Relaxed structures from a DFT study of interstitial H near the interface of Al2O3 on Al0.25Ga0.75N(0001)

They can include metastable forms and reference structures, such as a clean host or a free molecule. Learned potentials proposed many of the starting structures, and made any amorphous part.

A periodic cell (Al142Ga112H9N150O158, charge +1), relaxed in HSE06:
571
Lattice="11.037 11.47 0 -11.92 11.47 0 -0.3357 -0.4538 23.5157" pbc="T T T"
N -8.435 12.353 0.016
N 3.042 12.361 0.017
N -6.349 14.65 0.045
N 5.128 14.653 0.041
N 2.525 3.998 0.122
N -0.534 4.795 0.116
N -3.643 5.497 0.069
N 0.796 10.094 0.068
N 8.273 13.869 0.149
N 2.082 15.475 0.13
N -4.083 16.964 0.08
N 0.357 21.556 0.069
N 0.351 1.681 0.203
N 4.705 6.292 0.209
N -4.564 8.596 0.19
N 6.91 8.597 0.193
N -0.09 13.154 0.213
N -3.202 13.868 0.165
N -0.975 16.259 0.155
N 4.261 17.763 0.212
N 1.729 7.082 0.283
N -1.444 7.846 0.327
N -7.538 9.328 0.261
N 3.938 9.332 0.256
N -2.369 10.924 0.334
N 9.108 10.924 0.33
N -5.391 11.634 0.325
N 6.086 11.636 0.322
N 1.285 18.551 0.298
N -1.894 19.318 0.357
Al -6.753 12.929 0.732
Al 4.725 12.931 0.73
Ga -9.743 13.649 0.727
Ga 1.735 13.65 0.733
Ga -4.58 15.187 0.698
Ga 6.902 15.191 0.688
Ga -1.01 3.007 0.75
Ga 1.216 5.255 0.806
Ga -1.912 6.002 0.809
Ga -4.944 6.767 0.785
Al 3.479 7.575 0.85
Ga -8.917 10.625 0.767
Ga 2.559 10.627 0.763
Ga -0.527 11.339 0.816
Ga -1.452 14.467 0.776
Ga -7.607 15.935 0.771
Ga 3.875 15.936 0.777
Ga 0.778 16.726 0.83
Ga -2.361 17.471 0.833
Ga -5.39 18.237 0.787
Ga -0.97 22.811 0.81
Ga 0.35 8.353 0.855
Ga -2.817 9.095 0.903
Ga 8.65 9.102 0.914
Al -5.819 9.837 0.869
Al 5.654 9.839 0.866
Al -3.644 12.187 0.89
Al 7.834 12.192 0.882
Al 3.038 19.045 0.861
Ga -0.095 19.823 0.868
N -0.971 2.971 2.704
N 4.308 4.491 2.729
N -4.964 6.8 2.739
N 6.514 6.8 2.741
N 3.39 7.562 2.736
N -8.935 10.669 2.726
N 2.543 10.671 2.723
N -6.757 12.864 2.676
N 4.721 12.867 2.674
N -9.774 13.639 2.701
N 1.704 13.641 2.706
N -1.413 14.438 2.723
N -4.531 15.196 2.695
N 6.948 15.198 2.687
N 3.866 15.962 2.733
N 2.949 19.031 2.744
N 1.232 5.303 2.759
N -1.875 6.015 2.763
N 0.385 8.308 2.796
N -2.762 9.091 2.818
N 8.714 9.094 2.827
N -5.827 9.891 2.753
N 5.65 9.893 2.751
N -0.538 11.371 2.757
N 10.941 11.371 2.752
N -3.687 12.152 2.767
N 7.792 12.155 2.76
N 0.791 16.773 2.775
N -2.318 17.483 2.781
N -0.056 19.778 2.805
Ga 2.542 3.977 3.345
Ga 3.859 9.367 3.348
Al -5.426 11.653 3.342
Al 6.054 11.655 3.337
Al -8.485 12.402 3.339
Al 2.994 12.402 3.339
Ga -6.291 14.664 3.323
Ga 5.191 14.665 3.322
Ga 0.358 1.7 3.353
Ga -0.537 4.748 3.379
Ga -3.654 5.504 3.358
Ga 4.744 6.284 3.354
Al 1.674 7.045 3.375
Ga -1.417 7.807 3.384
Ga -4.532 8.579 3.409
Ga 6.942 8.58 3.41
Ga -7.618 9.367 3.354
Ga 0.802 10.115 3.4
Ga -2.323 10.889 3.397
Ga 9.156 10.894 3.395
Ga -0.083 13.166 3.363
Ga -3.196 13.944 3.362
Ga 8.286 13.948 3.352
Ga 2.103 15.445 3.354
Ga -0.979 16.216 3.392
Ga -4.101 16.973 3.365
Ga 4.305 17.755 3.358
Al 1.234 18.516 3.386
Ga -1.861 19.279 3.39
Ga 0.36 21.588 3.403
N -5.404 11.648 5.243
N 6.077 11.649 5.238
N 0.309 1.724 5.311
N -2.699 2.478 5.311
N 2.54 3.977 5.298
N -0.555 4.708 5.34
N -3.672 5.545 5.312
N -6.688 6.314 5.316
N 4.789 6.314 5.311
N 1.66 7.035 5.274
N -1.448 7.838 5.335
N -7.644 9.386 5.304
N 3.835 9.386 5.298
N -10.657 10.127 5.347
N 0.82 10.126 5.345
N -2.311 10.838 5.349
N 9.169 10.841 5.347
N -8.519 12.368 5.256
N 2.959 12.367 5.256
N -0.133 13.19 5.32
N -3.143 13.945 5.319
N -6.281 14.684 5.281
N 5.2 14.685 5.28
N 2.099 15.445 5.305
N -0.997 16.175 5.35
N -4.116 17.013 5.317
N 1.219 18.505 5.283
N -1.889 19.309 5.339
N -4.494 8.562 5.359
N 6.983 8.562 5.359
Ga 2.093 2.194 5.943
Al -0.977 2.959 5.943
Ga -4.065 3.735 5.914
Ga 4.315 4.506 5.89
Ga 1.219 5.253 5.948
Ga -1.878 6.026 5.92
Al -4.951 6.806 5.91
Al 6.524 6.806 5.91
Ga -8.053 7.582 5.919
Ga 3.424 7.581 5.913
Ga 0.343 8.326 5.936
Al -2.748 9.085 5.933
Al 8.73 9.088 5.928
Ga -5.85 9.868 5.914
Ga 5.627 9.869 5.909
Al -8.93 10.633 5.924
Al 2.547 10.63 5.921
Ga -3.639 12.148 5.925
Ga 7.841 12.153 5.92
Ga -6.749 12.9 5.901
Ga 4.732 12.899 5.895
Ga 1.652 13.66 5.946
Al -1.422 14.425 5.948
Ga -4.511 15.203 5.919
Ga 3.876 15.976 5.892
Ga -2.322 17.497 5.921
Ga -0.097 19.798 5.939
Ga -0.092 -0.078 5.959
Ga -0.536 11.386 5.963
Ga 0.777 16.722 5.953
N 4.27 4.496 7.833
N -4.946 6.808 7.799
N 6.53 6.808 7.799
N -2.729 9.099 7.831
N 8.751 9.103 7.825
N -8.911 10.61 7.825
N 2.565 10.604 7.822
N 4.721 12.915 7.847
N 3.828 15.965 7.835
N -0.056 -0.047 7.917
N 2.059 2.23 7.922
N -0.978 2.908 7.855
N -4.039 3.703 7.868
N 1.251 5.227 7.925
N -1.861 6.013 7.863
N -8.049 7.621 7.875
N 3.431 7.622 7.867
N 0.347 8.316 7.886
N -5.894 9.875 7.862
N 5.584 9.877 7.857
N -0.502 11.418 7.922
N -3.638 12.174 7.884
N 7.844 12.18 7.878
N -6.76 12.918 7.853
N 1.617 13.696 7.927
N -1.425 14.372 7.86
N -4.484 15.171 7.872
N 0.807 16.694 7.931
N -2.305 17.484 7.862
N -0.092 19.786 7.889
Ga -6.719 6.299 8.411
Ga 4.756 6.299 8.413
Ga -4.52 8.618 8.441
Ga 6.959 8.62 8.431
Ga -6.294 14.707 8.439
Ga 5.19 14.704 8.43
Al 0.332 1.694 8.537
Al -2.727 2.452 8.454
Al 2.572 3.972 8.476
Ga -0.571 4.721 8.501
Ga -3.637 5.525 8.466
Ga 1.678 7.054 8.504
Ga -1.422 7.795 8.503
Al -7.623 9.38 8.465
Al 3.857 9.377 8.463
Ga -10.669 10.099 8.528
Ga 0.808 10.094 8.532
Ga -2.287 10.886 8.501
Ga 9.196 10.892 8.489
Ga -5.421 11.662 8.498
Ga 6.063 11.66 8.492
Ga -8.523 12.395 8.506
Ga 2.959 12.386 8.496
Al -0.114 13.157 8.538
Al -3.177 13.916 8.457
Al 2.13 15.439 8.475
Ga -1.02 16.187 8.496
Ga -4.082 16.995 8.463
Ga 1.235 18.519 8.508
Ga -1.865 19.267 8.495
N -2.695 2.473 10.339
N -6.709 6.276 10.334
N 4.77 6.279 10.335
N -3.151 13.935 10.341
N 2.655 3.983 10.389
N -3.668 5.54 10.417
N -4.544 8.697 10.38
N 6.941 8.702 10.367
N -7.626 9.415 10.363
N 3.858 9.411 10.361
N 9.221 10.891 10.435
N -6.311 14.744 10.379
N 5.17 14.736 10.367
N 2.21 15.447 10.395
N -4.11 17.011 10.413
N -1.859 19.236 10.444
N 0.311 1.688 10.491
N -0.601 4.703 10.475
N 1.695 7.029 10.48
N -1.417 7.763 10.452
N -10.625 10.049 10.495
N 0.852 10.044 10.5
N -2.265 10.885 10.45
N -5.46 11.675 10.458
N 6.03 11.672 10.454
N -8.547 12.366 10.478
N 2.94 12.352 10.467
N -0.136 13.153 10.495
N -1.057 16.166 10.466
N 1.249 18.486 10.493
Ga -4.067 3.717 10.909
Ga 1.236 5.202 10.888
Ga -4.511 15.191 10.915
Ga 0.778 16.653 10.885
Al -1.014 2.937 11.036
Al 4.386 4.563 10.986
Ga -4.976 6.867 10.962
Ga 6.504 6.872 10.95
Ga -7.982 7.6 10.956
Ga 3.496 7.597 10.967
Ga -2.732 9.108 10.999
Ga 8.75 9.117 10.979
Al -5.888 9.912 10.987
Al 5.595 9.909 10.983
Ga 7.847 12.161 11.049
Ga -6.789 12.985 11.02
Ga 4.698 12.975 11.007
Ga 1.658 13.682 11.028
Al -1.474 14.398 11.028
Al 3.95 16.024 10.968
Ga 2.092 2.234 11.06
Ga 0.341 8.255 11.141
Al -8.923 10.606 11.103
Al 2.557 10.595 11.102
Ga -3.644 12.155 11.061
Ga -0.102 19.734 11.126
Ga -1.939 6.014 11.167
Ga -11.975 11.295 11.167
Ga -0.501 11.281 11.18
Ga -2.385 17.49 11.154
H -3.633 12.177 12.602
H 7.885 12.186 12.589
O 1.165 4.989 12.721
O -4.892 7.339 12.738
O 6.601 7.363 12.716
O -6.152 9.924 12.73
O 5.327 9.91 12.725
O 6.911 14.837 12.745
O 4.313 16.216 12.737
O 0.621 16.399 12.724
O -7.584 7.495 12.76
O 3.878 7.481 12.772
O -2.417 8.956 12.824
O -7.148 13.492 12.847
O 4.337 13.47 12.831
O -4.555 14.879 12.758
O -7.184 16.227 12.757
O -2.846 20.463 12.808
O -1.056 2.977 12.865
O -8.888 10.797 12.9
O 2.592 10.781 12.899
O -1.514 14.421 12.861
O 1.903 2.428 12.992
O -2.475 6.115 13.003
O 0.236 7.872 13.045
O -0.244 10.724 12.991
O 1.482 13.838 12.973
O -2.912 17.62 12.999
O -0.205 19.361 13.028
O -0.678 22.217 12.981
Al -3.769 19.163 13.537
Al -3.325 7.642 13.557
Al 5.275 14.84 13.616
Al -6.202 14.862 13.627
Al 0.112 14.886 13.591
Al -2.702 2.854 13.74
Al 0.532 3.555 13.662
Al -6.157 8.321 13.692
Al 5.319 8.299 13.686
Al 3.593 17.512 13.744
Al 0.389 17.839 13.727
Al 3.999 6.042 13.794
Al 0.845 6.372 13.782
Al 4.163 10.735 13.837
Al -7.317 10.762 13.839
Al -3.156 14.355 13.789
Al -0.907 9.184 13.942
Al -1.341 20.699 13.919
Al -8.562 13.631 13.977
Al 2.94 13.58 13.965
Al 1.147 11.131 14.18
Al -10.328 11.17 14.172
O -0.36 5.372 14.601
O -3.196 12.769 14.631
O 8.266 12.758 14.617
O 1.981 17.61 14.563
O 2.419 6.165 14.652
O 6.959 8.577 14.749
O -0.799 17.054 14.712
Al -2.138 5.713 14.788
O -4.525 8.562 14.757
O -6.346 11.882 14.818
O 5.121 11.867 14.816
O 3.732 14.958 14.832
Al -2.588 17.247 14.765
O -6.417 6.774 14.944
O 5.125 6.772 14.903
O -7.239 9.321 14.867
O 4.244 9.303 14.868
O -7.714 14.972 14.861
O -2.441 3.962 15.043
O -1.893 7.609 14.989
O -8.782 12.147 14.979
O 2.686 12.12 14.983
O -2.396 19.124 14.996
O 0.463 0.812 15.06
O 0.746 9.638 15.123
O -1.997 10.195 15.112
O 9.495 10.211 15.115
O 0.022 12.266 15.065
O -5.138 14.404 15.072
O 6.265 14.383 15.086
O -2.793 15.481 15.079
O 0.314 21.137 15.115
Al -1.734 11.912 15.256
Al 9.745 11.934 15.251
O 0.295 14.82 15.342
O 0.85 3.36 15.399
Al -4.842 12.557 15.435
Al 6.62 12.559 15.433
O -3.962 5.854 15.516
O -4.362 17.338 15.58
Al -3.465 9.538 15.836
Al 8.012 9.56 15.818
Al -4.968 7.238 16.007
Al 6.506 7.253 16.004
Al -3.949 4.141 16.178
Al -4.396 15.628 16.209
Al -0.118 4.743 16.327
Al -0.663 16.143 16.26
Al 2.105 17.801 16.296
Al 2.358 6.34 16.424
O -4.19 11.012 16.406
O 7.285 11.025 16.397
Al -7.381 12.23 16.355
Al 4.094 12.203 16.355
Al 0.563 1.937 16.559
Al -7.449 9.037 16.557
Al 4.024 9.023 16.558
Al 0.106 13.393 16.556
Al -7.554 15.324 16.604
Al 3.974 15.285 16.573
O 2.512 8.094 16.731
O 2.062 19.538 16.693
O -1.152 1.288 16.776
O -1.736 5.691 16.812
Al 0.984 9.099 16.772
O -1.6 12.752 16.781
Al 0.557 20.611 16.758
O 0.744 6.136 16.881
Al -1.84 7.469 16.916
O -2.104 17.221 16.905
O 0.473 17.421 16.872
Al -2.329 18.98 16.901
O -3.5 8.17 16.978
O 7.963 8.219 16.997
O -5.743 12.817 17.028
O 5.72 12.804 17.036
O -8.091 13.727 17.145
O 3.382 13.715 17.122
O -6.177 7.947 17.219
O 5.301 7.936 17.221
O -5.972 15.876 17.246
O 5.526 15.871 17.235
O 3.278 5.108 17.29
O -0.681 8.778 17.302
O -7.521 10.664 17.298
O 3.958 10.652 17.303
O 2.905 16.571 17.252
O -1.071 20.175 17.313
O -0.641 14.884 17.549
O -0.194 3.413 17.555
O -2.969 3.7 17.667
O -3.394 15.198 17.67
H 0.586 17.542 17.835
Al -4.745 11.758 17.928
Al 6.734 11.755 17.928
Al -1.851 2.381 17.954
O -10.404 12.786 17.995
O 1.078 12.802 17.993
Al -2.301 13.855 17.956
O -9.908 9.795 18.35
O 1.558 9.803 18.358
Al -2.394 5.241 18.562
O -3.426 12.583 18.649
O 8.059 12.571 18.644
Al -2.84 16.735 18.589
Al -8.651 13.701 18.824
Al 2.795 13.697 18.788
O -1.758 7.104 18.858
Al -6.407 7.593 18.945
Al 5.057 7.583 18.948
O -2.227 18.648 18.943
Al -1.196 9.223 18.975
Al -1.656 20.645 18.994
O -5.576 10.711 19.086
O 5.904 10.707 19.086
Al -10.402 11.378 19.099
Al 1.083 11.383 19.101
Al -6.033 16.017 19.073
Al 5.455 16.017 19.051
O 2.107 3.587 19.217
O -7.75 8.724 19.242
O -2.795 10.028 19.22
O 8.681 10.018 19.22
Al -7.394 10.57 19.218
Al 4.084 10.57 19.219
O -0.634 10.938 19.179
O 1.647 15.074 19.189
O -1.073 22.365 19.173
Al 0.279 3.363 19.34
Al 2.922 5.219 19.25
O -6.824 5.931 19.296
O 4.645 5.919 19.306
O 3.734 8.733 19.264
Al -0.176 14.859 19.346
Al 2.536 16.65 19.261
O 1.187 18.003 19.271
O 1.682 6.563 19.363
O -0.906 2.047 19.479
O -0.836 4.838 19.5
Al 1.937 8.367 19.528
O -8.526 11.988 19.474
O 2.951 11.999 19.469
O -1.364 13.55 19.487
O -7.133 14.66 19.539
O 4.298 14.704 19.517
O -1.265 16.356 19.487
Al 1.497 19.839 19.522
O -3.951 5.117 19.578
Al 9.409 11.849 19.562
Al -2.074 11.87 19.575
O -4.389 16.588 19.589
Al -0.189 6.572 19.692
Al -4.369 9.614 19.734
Al 7.104 9.601 19.727
O -4.99 8.027 19.811
O 6.481 8.014 19.813
Al -0.697 18.076 19.802
O 0.11 8.429 19.952
O -0.313 19.896 19.983
O -10.334 11.101 21.015
O 1.136 11.126 21.018
O 0.541 3.528 21.22
O 3.04 5.033 21.177
O -7.505 10.514 21.186
O 3.973 10.533 21.19
O -5.209 13.48 21.23
O 6.258 13.491 21.206
O 0.099 15.027 21.224
O 2.589 16.525 21.168
O -9.426 8.551 21.341
O 2.037 8.591 21.346
O -2.634 12.002 21.297
O 8.837 11.995 21.286
O -8.523 13.665 21.428
O 2.949 13.683 21.429
Al -6.703 14.324 21.431
Al 4.768 14.333 21.428
O -6.136 16.151 21.424
O 5.336 16.153 21.421
O -2.553 3.766 21.477
Al -3.897 5.044 21.519
O -0.675 6.287 21.455
O -4.248 9.679 21.502
O 7.225 9.672 21.498
O -2.985 15.238 21.491
Al -4.341 16.513 21.536
O -1.14 17.749 21.52
O -3.472 6.844 21.607
O -6.661 7.557 21.598
O 4.806 7.558 21.602
O -1.462 9.199 21.625
Al 0.467 9.521 21.634
Al -8.743 11.838 21.551
Al 2.731 11.849 21.552
O -3.926 18.311 21.623
O -1.91 20.657 21.631
Al 0.033 20.977 21.643
Al -0.895 4.464 21.714
Al 2.233 3.551 21.755
Al -4.859 7.995 21.763
Al 6.604 7.995 21.763
Al -3.596 13.508 21.789
Al 7.875 13.509 21.768
Al 1.79 15.034 21.769
Al -1.339 15.922 21.779
Al 4.457 5.812 21.858
Al -7.814 8.914 21.915
Al 3.657 8.925 21.906
Al 4.02 17.287 21.866
Al -1.859 7.459 22.017
Al -2.736 10.397 22.032
Al 8.735 10.395 22.026
Al -2.332 18.937 22.057
H 0.008 1.207 22.7
H -0.437 12.677 22.709
H 1.362 6.653 22.78
H -5.694 11.159 22.817
H 5.778 11.159 22.814
H 0.923 18.121 22.796
